Relaxed surfaces of AlZn11Pt4 (C2/m)

Miller indices refer to the conventional cell with roughly a = 10.6 Å, b = 10.6 Å, c = 4.8 Å, beta = 123.7°. A slab's termination, or an adsorbate's site, needn't be the most stable one. Unless it was free, the lattice is the bulk crystal's, which may come from another functional.

A (20-1) slab (2 Al, 8 Pt and 22 Zn atoms), relaxed in RPBE with the first 16 atoms held:
32
Lattice="7.2891 0 0 -0.7418 7.2513 0 0 0 21.0686" pbc="T T F"
Zn 0.73 0.808 5.672
Zn 3.35 1.631 5.687
Zn 1.281 3.499 5.687
Al 3.951 4.376 5.811
Zn 6.704 5.374 5.766
Zn 4.664 7.216 5.766
Pt 5.936 2.698 5.994
Pt 2.08 6.18 5.994
Zn 2.369 0.612 8.135
Zn 5.013 1.516 8.135
Zn 0.368 2.419 8.135
Pt 3.016 3.34 8.069
Zn 5.649 4.232 8.135
Zn 0.998 5.141 8.135
Zn 3.635 6.051 8.135
Pt 6.269 6.943 8.201
Pt 4.057 0.345 10.358
Zn 6.64 1.362 10.441
Zn 2.025 2.242 10.375
Zn 4.63 3.063 10.403
Pt -0.07 4.071 10.358
Zn 2.576 4.918 10.403
Al 5.305 5.876 10.369
Zn 0.679 6.745 10.441
Pt 4.341 4.808 12.434
Pt 1.015 1.124 12.526
Zn 5.689 0.217 12.817
Zn 3.615 2.029 12.787
Zn 1.65 3.803 12.787
Zn -0.363 5.682 12.817
Zn 6.287 2.94 12.857
Zn 2.285 6.554 12.857

A (20-1) slab with C added as an adsorbate (2 Al, 1 C, 8 Pt and 22 Zn atoms), relaxed in RPBE with the first 16 atoms held:
33
Lattice="7.2891 0 0 -0.7418 7.2513 0 0 0 21.0686" pbc="T T F"
Zn 6.28 2.928 5.719
Zn 2.274 6.545 5.719
Zn 5.687 0.214 5.767
Zn 3.615 2.03 5.804
Zn 1.651 3.803 5.804
Zn -0.366 5.679 5.767
Pt 1.004 1.112 6.032
Pt 4.326 4.791 6.116
Pt 4.057 0.365 8.18
Zn 6.677 1.34 8.159
Zn 2.004 2.219 8.18
Zn 4.619 3.098 8.201
Pt -0.05 4.073 8.18
Zn 2.611 4.91 8.201
Al 5.277 5.845 8.18
Zn 0.654 6.779 8.159
Pt 6.337 6.914 10.328
Zn 2.396 0.643 10.39
Zn 0.397 2.38 10.433
Pt 3.025 3.321 10.442
Zn 5.649 4.219 10.415
Zn 1.05 5.11 10.376
Zn 5.044 1.441 10.485
Zn 3.752 6.032 10.642
Pt 6.07 2.723 12.6
Pt 1.747 6.385 12.569
Al 4.032 4.126 12.729
Zn 6.603 5.401 12.685
Zn 3.251 1.707 12.838
Zn 1.292 3.577 12.807
Zn 0.686 0.928 13.058
C 3.631 5.995 13.075
Zn 5.495 0.339 13.307

A (20-1) slab with C added as an adsorbate (2 Al, 1 C, 8 Pt and 22 Zn atoms), relaxed in RPBE with the first 16 atoms held:
33
Lattice="7.2891 0 0 -0.7418 7.2513 0 0 0 21.0686" pbc="T T F"
Zn 6.28 2.928 5.719
Zn 2.274 6.545 5.719
Zn 5.687 0.214 5.767
Zn 3.615 2.03 5.804
Zn 1.651 3.803 5.804
Zn -0.366 5.679 5.767
Pt 1.004 1.112 6.032
Pt 4.326 4.791 6.116
Pt 4.057 0.365 8.18
Zn 6.677 1.34 8.159
Zn 2.004 2.219 8.18
Zn 4.619 3.098 8.201
Pt -0.05 4.073 8.18
Zn 2.611 4.91 8.201
Al 5.277 5.845 8.18
Zn 0.654 6.779 8.159
Pt 6.3 6.898 10.298
Zn 2.352 0.571 10.442
Zn 5.081 1.446 10.36
Zn 5.682 4.221 10.385
Zn 3.649 6.01 10.414
Zn 1.023 4.994 10.475
Pt 3.108 3.288 10.576
Zn 0.502 2.322 10.786
Pt 5.698 2.728 12.583
Pt 2.052 6.25 12.596
Zn 3.307 1.633 12.735
Zn 6.596 5.467 12.663
Al 3.897 4.508 12.812
Zn 4.628 7.188 12.764
Zn 0.881 0.543 13.401
C 0.12 2.39 13.411
Zn 1.37 3.93 13.468

A (20-1) slab with O added as an adsorbate (2 Al, 1 O, 8 Pt and 22 Zn atoms), relaxed in RPBE with the first 16 atoms held:
33
Lattice="7.2891 0 0 -0.7418 7.2513 0 0 0 21.0686" pbc="T T F"
Zn 6.28 2.928 5.719
Zn 2.274 6.545 5.719
Zn 5.687 0.214 5.767
Zn 3.615 2.03 5.804
Zn 1.651 3.803 5.804
Zn -0.366 5.679 5.767
Pt 1.004 1.112 6.032
Pt 4.326 4.791 6.116
Pt 4.057 0.365 8.18
Zn 6.677 1.34 8.159
Zn 2.004 2.219 8.18
Zn 4.619 3.098 8.201
Pt -0.05 4.073 8.18
Zn 2.611 4.91 8.201
Al 5.277 5.845 8.18
Zn 0.654 6.779 8.159
Pt 6.286 6.959 10.328
Zn 2.368 0.649 10.431
Zn 4.982 1.463 10.394
Zn 0.411 2.417 10.43
Zn 0.951 5.103 10.395
Zn 5.66 4.274 10.507
Zn 3.682 6.06 10.505
Pt 3.058 3.383 10.579
Pt 5.977 2.52 12.506
Pt 1.908 6.192 12.506
Zn 0.734 0.802 12.81
Zn 3.331 1.673 12.868
Zn 1.335 3.474 12.866
Al 3.951 4.36 12.881
Zn 5.239 0.035 13.088
Zn -0.486 5.207 13.097
O 4.976 5.502 13.797

A (20-1) slab with O added as an adsorbate (2 Al, 1 O, 8 Pt and 22 Zn atoms), relaxed in RPBE with the first 16 atoms held:
33
Lattice="7.2891 0 0 -0.7418 7.2513 0 0 0 21.0686" pbc="T T F"
Zn 6.28 2.928 5.719
Zn 2.274 6.545 5.719
Zn 5.687 0.214 5.767
Zn 3.615 2.03 5.804
Zn 1.651 3.803 5.804
Zn -0.366 5.679 5.767
Pt 1.004 1.112 6.032
Pt 4.326 4.791 6.116
Pt 4.057 0.365 8.18
Zn 6.677 1.34 8.159
Zn 2.004 2.219 8.18
Zn 4.619 3.098 8.201
Pt -0.05 4.073 8.18
Zn 2.611 4.91 8.201
Al 5.277 5.845 8.18
Zn 0.654 6.779 8.159
Pt 6.255 6.928 10.307
Pt 3.046 3.374 10.439
Zn 5.627 4.238 10.435
Zn 3.644 6.028 10.435
Zn 2.351 0.675 10.467
Zn 4.964 1.468 10.474
Zn 0.433 2.408 10.467
Zn 0.955 5.089 10.473
Pt 6.054 2.644 12.531
Pt 2.016 6.29 12.531
Zn 0.637 0.703 12.813
Al 3.9 4.316 12.815
Zn 6.581 5.334 12.807
Zn 4.636 7.092 12.806
Zn 3.471 1.498 13.166
Zn 1.139 3.611 13.164
O 2.942 3.257 13.905

A (100) slab (2 Al, 8 Pt and 22 Zn atoms), relaxed in RPBE with the first 16 atoms held:
32
Lattice="4.8902 0 0 0 10.8202 0 0 0 21.0142" pbc="T T F"
Zn 4.883 5.41 5.643
Zn 2.474 1.373 5.666
Zn 2.435 4.03 5.722
Zn 2.435 6.79 5.722
Zn 2.474 9.447 5.666
Al 0.061 0 5.797
Pt 0.003 2.63 5.98
Pt 0.003 8.19 5.98
Pt 1.444 0 8.072
Zn 3.91 1.353 8.138
Zn 1.498 2.705 8.112
Zn 3.977 4.057 8.085
Zn 3.977 6.763 8.085
Zn 1.498 8.115 8.112
Zn 3.91 9.468 8.138
Pt 1.553 5.41 8.151
Pt 3.016 2.777 10.333
Al 2.959 5.41 10.334
Pt 3.016 8.043 10.333
Zn 2.946 0 10.356
Zn 0.561 1.385 10.4
Zn 0.565 4.023 10.402
Zn 0.565 6.797 10.402
Zn 0.561 9.435 10.4
Pt 4.345 5.41 12.439
Pt 4.47 0 12.477
Zn 2.047 1.327 12.776
Zn 4.48 2.697 12.846
Zn 1.989 4.079 12.792
Zn 1.989 6.741 12.792
Zn 4.48 8.123 12.846
Zn 2.047 9.493 12.776
